Relaxed crystal structures

AgAsS2 (Cmc21), relaxed in r2SCAN+rVV10:
{"group": "Cmc2_1", "cell": {"a": 3.637, "b": 16.082, "c": 5.912}, "sites": [["Ag", "4a", 0, 0.0841, 0.6], ["As", "4a", 0, 0.6696, 0.0739], ["S", "4a", 0, 0.6815, 0.4492], ["S", "4a", 0, 0.0727, 0.0255]]}

AgAsS2 (C2/c), relaxed in r2SCAN+rVV10:
{"group": "C2/c", "cell": {"a": 7.562, "b": 7.835, "c": 6.416, "beta": 122.4}, "sites": [["Ag", "4e", 0, 0.1161, 0.25], ["As", "4e", 0, 0.5968, 0.25], ["S", "8f", 0.219, 0.4068, 0.2357]]}

AgBTe2 (I-42d), relaxed in r2SCAN+rVV10:
{"group": "I-42d", "cell": {"a": 6.088, "c": 10.321}, "sites": [["Ag", "4a", 0, 0, 0], ["B", "4b", 0, 0, 0.5], ["Te", "8d", 0.3138, 0.25, 0.125]]}

AgIrO2 (R-3m), relaxed in r2SCAN+rVV10:
{"group": "R-3m", "cell": {"a": 3.149, "c": 18.375}, "sites": [["Ag", "3a", 0, 0, 0], ["Ir", "3b", 0, 0, 0.5], ["O", "6c", 0, 0, 0.1146]]}
